Relaxed surfaces of RbYTe2 (P63/mmc)

Miller indices refer to the conventional cell with roughly a = 4.5 Å, c = 17.0 Å. A slab's termination, or an adsorbate's site, needn't be the most stable one. Unless it was free, the lattice is the bulk crystal's, which may come from another functional.

A (0001) slab with CO added as an adsorbate (CORb8Te16Y8), relaxed in r2SCAN+rVV10 with the first 18 atoms held:
34
Lattice="4.4803 7.7601 0 -4.4803 7.7601 0 0 0 32.8294" pbc="T T F"
Rb -2.24 9.057 7.071
Rb 2.24 9.057 7.071
Te 0 2.632 9.231
Te -2.24 6.42 9.199
Te 2.24 6.42 9.199
Te 0 10.392 9.231
Y 0 7.735 10.904
Y 0 15.495 10.904
Y -2.24 3.903 10.954
Y 2.24 3.903 10.954
Te -2.24 9.049 12.623
Te 2.24 9.049 12.623
Te 0 5.178 12.651
Te 0 12.939 12.651
Rb 0 2.586 15.154
Rb -2.24 6.466 15.176
Rb 2.24 6.466 15.176
Rb 0 10.346 15.154
Te -0.003 5.168 17.698
Te -2.24 9.055 17.673
Te 2.24 9.06 17.685
Te 0.003 12.928 17.698
Y 0.006 0.016 19.378
Y -0.006 7.776 19.379
Y -2.241 11.62 19.409
Y 2.24 11.628 19.419
Te 0.002 2.545 21.12
Te -2.241 6.504 21.111
Te 2.24 6.51 21.08
Te -0.003 10.306 21.121
Rb 0.043 5.16 23.287
Rb -0.044 12.922 23.288
C -2.241 10.36 23.785
O -2.24 9.29 24.164

A (0001) slab with CO added as an adsorbate (CORb8Te16Y8), relaxed in r2SCAN+rVV10 with the first 18 atoms held:
34
Lattice="4.4803 7.7601 0 -4.4803 7.7601 0 0 0 32.8294" pbc="T T F"
Rb -2.24 9.057 7.071
Rb 2.24 9.057 7.071
Te 0 2.632 9.231
Te -2.24 6.42 9.199
Te 2.24 6.42 9.199
Te 0 10.392 9.231
Y 0 7.735 10.904
Y 0 15.495 10.904
Y -2.24 3.903 10.954
Y 2.24 3.903 10.954
Te -2.24 9.049 12.623
Te 2.24 9.049 12.623
Te 0 5.178 12.651
Te 0 12.939 12.651
Rb 0 2.586 15.154
Rb -2.24 6.466 15.176
Rb 2.24 6.466 15.176
Rb 0 10.346 15.154
Te 0 5.18 17.714
Te -2.24 9.058 17.68
Te 2.239 9.058 17.68
Te 0 12.922 17.68
Y 0 7.8 19.396
Y -2.225 11.629 19.415
Y 2.225 11.629 19.415
Y 0 15.511 19.36
Te 0 2.524 21.068
Te -2.23 6.509 21.103
Te 2.229 6.509 21.103
Te 0 10.34 21.151
Rb -0.002 5.047 23.289
Rb -0.001 13.049 23.317
C -0.026 1.856 24.165
O -0.029 0.723 24.275
